Trigonal Hf4N3 from first principles

Hf4N3 was built from Ti4N3 (R-3m; itself a constructed crystal) by replacing Ti by Hf.

Method
VASP relaxed the cell in r2SCAN, with PBE PAW potentials (N, Hf_pv), a 520 eV cutoff, Gaussian smearing of 0.1 eV. That geometry also served for RPA@r2SCAN (VASP). A copy was also relaxed with PBEsol (Quantum ESPRESSO) and the machine-learned potential PET-MAD-S 1.6.

Computing times, on virtual CPUs of a shared Intel Xeon server
Method | k-points | One run
r2SCAN (VASP) | 13×13×13 | not given
PBEsol (Quantum ESPRESSO) | 13×13×13 | 2 min on 8 CPUs
r2SCAN-L (VASP) | 13×13×13 | not given
SCAN (VASP) | 13×13×13 | not given
RPA@r2SCAN (VASP) | n/a | not given
PET-MAD-S 1.6 | n/a | under 1 s on 1 CPU
One run is the wall time to compute the 7-atom cell from scratch, at fixed geometry with those k-points, plus any analysis of its bands, orbitals and charges, which differs between methods. The RPA's time for a cell covers about twenty starts of its program, on the primitive cell and several k-meshes, which count as one run.

The RPA's numerical error is about 5 meV per atom in a crystal with a clear gap and 15 in one without, or at times three times that, so it doesn't resolve smaller differences. The density of states is a broadened average over interpolated bands, and can be 20% or more from the value at the Fermi level itself.

Structure
The crystal is trigonal (R-3m). Its primitive cell in fractional coordinates:
a, b, c = 3.203, 3.203, 10.501 Å; α, β, γ = 90°, 98.77°, 120°
N 0 0 0
N 0.8324 0.4162 0.2486
N 0.1676 0.5838 0.7514
Hf 0.2511 0.1256 0.3767
Hf 0.7489 0.8744 0.6233
Hf 0.5803 0.2901 0.8704
Hf 0.4197 0.7099 0.1296

Properties
Property | Method and value
Formation energy (eV/atom) | r2SCAN gives −1.780, PBEsol gives −1.731, RPA@r2SCAN gives −1.578, PET-MAD-S 1.6 gives −1.673
Volume per atom (Å³) | r2SCAN gives 13.12, PBEsol gives 12.98, PET-MAD-S 1.6 gives 13.17
Bulk modulus (GPa) | PET-MAD-S 1.6 gives 198
Density of states at E_F (states/eV per atom) | r2SCAN gives 0.31, PBEsol gives 0.42

It has no band gap in r2SCAN, and the states at the Fermi level are mainly Hf d.

Stability
At 0 K, PET-MAD-S 1.6 finds no imaginary vibration in a supercell of 28 atoms.